Relaxed structures: P63/mmc Ti2AlN(0001) on Fm-3m MgO(100)

8 cells of Ti2AlN(0001) on 7 of MgO(100), with [11-20] along [011]; the film is strained by +0.5% and −0.5% in the plane and +0.1% along its normal. The learned potential PET-MAD placed the film on the substrate, for up to three pairs of terminations. DFT then relaxed up to 6 Å on each side of the interface, with the rest of the substrate held and the rest of the film rigid, and the same atoms of each slab alone.

The strained slab of P63/mmc Ti2AlN(0001) alone (16 Al, 16 N and 32 Ti atoms), relaxed in r2SCAN+rVV10:
64
Lattice="2.9591 0 0 0 20.7135 0 0 0 25.6" pbc="T T F"
Ti 1.494 2.182 7.148
Ti 0.015 4.771 7.148
Ti 1.494 7.36 7.148
Ti 0.015 9.95 7.148
Ti 1.494 12.539 7.148
Ti 0.015 15.128 7.148
Ti 1.494 17.717 7.148
Ti 0.015 20.306 7.148
N 1.494 0.46 8.28
N 0.015 3.049 8.28
N 1.494 5.638 8.28
N 0.015 8.227 8.28
N 1.494 10.816 8.28
N 0.015 13.406 8.28
N 1.494 15.995 8.28
N 0.015 18.584 8.28
Ti 0.015 1.325 9.443
Ti 1.494 3.914 9.443
Ti 0.015 6.503 9.443
Ti 1.494 9.092 9.443
Ti 0.015 11.681 9.443
Ti 1.494 14.271 9.443
Ti 0.015 16.86 9.443
Ti 1.494 19.449 9.443
Al 1.493 2.193 11.682
Al 0.014 4.782 11.682
Al 1.493 7.371 11.682
Al 0.014 9.96 11.682
Al 1.493 12.549 11.682
Al 0.014 15.139 11.682
Al 1.493 17.728 11.682
Al 0.014 20.317 11.682
Ti 0.016 1.327 13.887
Ti 1.495 3.916 13.887
Ti 0.016 6.505 13.887
Ti 1.495 9.094 13.887
Ti 0.016 11.683 13.887
Ti 1.495 14.273 13.887
Ti 0.016 16.862 13.887
Ti 1.495 19.451 13.887
N 1.496 0.463 15.048
N 0.016 3.052 15.048
N 1.496 5.642 15.048
N 0.016 8.231 15.048
N 1.496 10.82 15.048
N 0.016 13.409 15.048
N 1.496 15.998 15.048
N 0.016 18.587 15.048
Ti 1.497 2.188 16.219
Ti 0.018 4.777 16.219
Ti 1.497 7.366 16.219
Ti 0.018 9.955 16.219
Ti 1.497 12.544 16.219
Ti 0.018 15.134 16.219
Ti 1.497 17.723 16.219
Ti 0.018 20.312 16.219
Al 0.025 1.323 18.449
Al 1.505 3.912 18.449
Al 0.025 6.501 18.449
Al 1.505 9.091 18.449
Al 0.025 11.68 18.449
Al 1.505 14.269 18.449
Al 0.025 16.858 18.449
Al 1.505 19.447 18.449

The interface (16 Al, 63 Mg, 16 N, 63 O and 32 Ti atoms), relaxed in r2SCAN+rVV10:
190
Lattice="2.9591 0 0 0 20.7135 0 0 0 44.8" pbc="T T F"
Mg 2.956 0 7.001
O 1.477 1.479 6.985
Mg 2.956 2.959 7.001
O 1.477 4.438 6.985
Mg 2.956 5.918 7.001
O 1.477 7.397 6.985
Mg 2.956 8.877 7.001
O 1.477 10.356 6.985
Mg 2.956 11.836 7.001
O 1.477 13.316 6.985
Mg 2.956 14.795 7.001
O 1.477 16.275 6.985
Mg 2.956 17.754 7.001
O 1.477 19.234 6.985
O 2.956 0 9.108
Mg 1.477 1.479 9.089
O 2.956 2.958 9.108
Mg 1.477 4.439 9.089
O 2.956 5.918 9.108
Mg 1.477 7.397 9.089
O 2.956 8.877 9.108
Mg 1.477 10.357 9.089
O 2.956 11.836 9.108
Mg 1.477 13.316 9.089
O 2.956 14.795 9.108
Mg 1.477 16.275 9.089
O 2.956 17.754 9.108
Mg 1.477 19.234 9.089
Mg 2.957 0 11.184
O 1.478 1.479 11.201
Mg 2.957 2.959 11.184
O 1.478 4.438 11.201
Mg 2.957 5.918 11.184
O 1.478 7.397 11.201
Mg 2.957 8.877 11.184
O 1.478 10.356 11.201
Mg 2.957 11.836 11.184
O 1.478 13.315 11.201
Mg 2.957 14.795 11.184
O 1.478 16.274 11.201
Mg 2.957 17.754 11.184
O 1.478 19.233 11.201
O 0 0 13.284
Mg 1.48 1.48 13.284
O 0 2.959 13.284
Mg 1.48 4.439 13.284
O 0 5.918 13.284
Mg 1.48 7.398 13.284
O 0 8.877 13.284
Mg 1.48 10.357 13.284
O 0 11.836 13.284
Mg 1.48 13.316 13.284
O 0 14.795 13.284
Mg 1.48 16.275 13.284
O 0 17.754 13.284
Mg 1.48 19.234 13.284
Mg 0 0 15.376
O 1.48 1.48 15.376
Mg 0 2.959 15.376
O 1.48 4.439 15.376
Mg 0 5.918 15.376
O 1.48 7.398 15.376
Mg 0 8.877 15.376
O 1.48 10.357 15.376
Mg 0 11.836 15.376
O 1.48 13.316 15.376
Mg 0 14.795 15.376
O 1.48 16.275 15.376
Mg 0 17.754 15.376
O 1.48 19.234 15.376
O 0 0 17.469
Mg 1.48 1.48 17.469
O 0 2.959 17.469
Mg 1.48 4.439 17.469
O 0 5.918 17.469
Mg 1.48 7.398 17.469
O 0 8.877 17.469
Mg 1.48 10.357 17.469
O 0 11.836 17.469
Mg 1.48 13.316 17.469
O 0 14.795 17.469
Mg 1.48 16.275 17.469
O 0 17.754 17.469
Mg 1.48 19.234 17.469
O 1.48 4.432 19.543
O 1.48 7.408 19.545
Mg 0 0.001 19.57
O 1.48 1.447 19.571
Mg 0 2.962 19.566
Mg 0 5.92 19.56
Mg 0 8.875 19.57
O 1.48 10.391 19.574
Mg 0 11.836 19.571
O 1.48 13.331 19.572
Mg 0.001 14.795 19.576
O 1.48 16.275 19.599
Mg 0.001 17.759 19.577
O 1.48 19.223 19.572
O 0.001 2.941 21.616
Mg 1.48 4.439 21.643
O 0.001 5.921 21.621
O 0.001 8.896 21.626
Mg 1.481 13.322 21.648
Mg 1.48 1.485 21.676
Mg 1.48 7.4 21.653
Mg 1.48 10.355 21.679
O 0.001 11.911 21.729
O 0.001 14.762 21.727
Mg 1.481 16.28 21.698
O 0.001 17.793 21.719
Mg 1.481 19.233 21.654
O 0.001 20.647 21.733
O 1.48 1.487 23.695
Mg 0.001 2.979 23.741
O 1.48 4.425 23.69
Mg 0.001 5.914 23.743
O 1.48 7.407 23.712
O 1.48 10.367 23.691
O 1.481 16.288 23.69
Mg 0.001 8.864 23.761
Mg 0.001 0.093 23.887
Mg 0.001 11.753 23.882
Mg 0.002 14.877 23.882
Mg 0.002 17.685 23.878
O 1.482 13.359 24.238
O 1.482 19.177 24.216
Al 1.483 13.532 26.233
Al 1.483 19.118 26.223
Al 0.006 16.075 26.625
Al 0.005 0.801 26.709
Al 1.486 3.478 26.692
Al 1.486 8.467 26.73
Al 0.006 10.88 26.738
Al 0.006 5.894 26.822
Ti 0.006 12.777 28.747
Ti 0.006 17.998 28.661
Ti 1.485 15.361 28.816
Ti 1.485 20.599 28.849
Ti 0.006 2.474 28.883
Ti 0.006 7.616 28.942
Ti 1.486 10.181 28.93
Ti 1.486 5.042 28.968
N 1.485 17.119 29.896
N 1.486 1.579 30.041
N 1.485 11.946 29.994
N 0.006 14.507 29.963
N 0.006 19.69 29.957
N 0.006 4.168 30.104
N 1.486 6.762 30.113
N 0.006 9.346 30.097
Ti 1.485 13.665 31.142
Ti 0.006 16.266 31.114
Ti 1.485 18.816 31.113
Ti 0.006 0.697 31.19
Ti 1.486 3.284 31.239
Ti 0.006 11.099 31.2
Ti 0.006 5.891 31.263
Ti 1.486 8.49 31.254
Al 0.007 2.433 33.414
Al 1.486 5.022 33.414
Al 0.007 7.611 33.414
Al 1.486 10.2 33.414
Al 0.007 12.79 33.414
Al 1.486 15.379 33.414
Al 0.007 17.968 33.414
Al 1.486 20.557 33.414
Ti 0.005 0.709 35.637
Ti 1.484 3.298 35.637
Ti 0.005 5.887 35.637
Ti 1.484 8.477 35.637
Ti 0.005 11.066 35.637
Ti 1.484 13.655 35.637
Ti 0.005 16.244 35.637
Ti 1.484 18.833 35.637
N 1.483 1.574 36.792
N 0.004 4.164 36.792
N 1.483 6.753 36.792
N 0.004 9.342 36.792
N 1.483 11.931 36.792
N 0.004 14.52 36.792
N 1.483 17.11 36.792
N 0.004 19.699 36.792
Ti 0.002 2.432 37.95
Ti 1.482 5.021 37.95
Ti 0.002 7.61 37.95
Ti 1.482 10.2 37.95
Ti 0.002 12.789 37.95
Ti 1.482 15.378 37.95
Ti 0.002 17.967 37.95
Ti 1.482 20.556 37.95

The strained slab of P63/mmc Ti2AlN(0001) alone (16 Al, 16 N and 32 Ti atoms), relaxed in r2SCAN+rVV10:
64
Lattice="2.9591 0 0 0 20.7135 0 0 0 25.6" pbc="T T F"
Al 0.016 0.758 7.134
Al 1.496 3.348 7.134
Al 0.016 5.936 7.134
Al 1.496 8.526 7.134
Al 0.016 11.115 7.134
Al 1.496 13.705 7.134
Al 0.016 16.294 7.134
Al 1.496 18.882 7.135
Ti 0.016 2.477 9.351
Ti 1.496 5.066 9.351
Ti 0.016 7.655 9.351
Ti 1.496 10.244 9.351
Ti 0.016 12.833 9.351
Ti 1.496 15.423 9.352
Ti 0.016 18.012 9.352
Ti 1.495 20.601 9.352
N 1.496 1.612 10.535
N 0.016 4.201 10.535
N 1.496 6.79 10.535
N 0.016 9.379 10.535
N 1.496 11.969 10.535
N 0.016 14.558 10.535
N 1.496 17.147 10.535
N 0.016 19.736 10.535
Ti 0.016 0.748 11.698
Ti 1.496 3.337 11.698
Ti 0.016 5.926 11.698
Ti 1.496 8.516 11.698
Ti 0.016 11.105 11.698
Ti 1.496 13.694 11.698
Ti 0.016 16.283 11.698
Ti 1.496 18.872 11.698
Al 0.017 2.468 13.917
Al 1.497 5.058 13.917
Al 0.017 7.647 13.917
Al 1.497 10.236 13.917
Al 0.017 12.825 13.917
Al 1.497 15.414 13.917
Al 0.017 18.003 13.917
Al 1.497 20.593 13.917
Ti 0.015 0.745 16.139
Ti 1.495 3.334 16.139
Ti 0.015 5.923 16.139
Ti 1.495 8.512 16.139
Ti 0.015 11.101 16.139
Ti 1.495 13.691 16.139
Ti 0.015 16.28 16.139
Ti 1.495 18.869 16.139
N 1.494 1.61 17.294
N 0.014 4.199 17.294
N 1.494 6.788 17.294
N 0.014 9.378 17.294
N 1.494 11.967 17.294
N 0.014 14.556 17.294
N 1.494 17.145 17.294
N 0.014 19.734 17.294
Ti 0.013 2.467 18.452
Ti 1.492 5.057 18.452
Ti 0.013 7.646 18.452
Ti 1.492 10.235 18.452
Ti 0.013 12.824 18.452
Ti 1.492 15.414 18.452
Ti 0.013 18.003 18.452
Ti 1.492 20.592 18.452
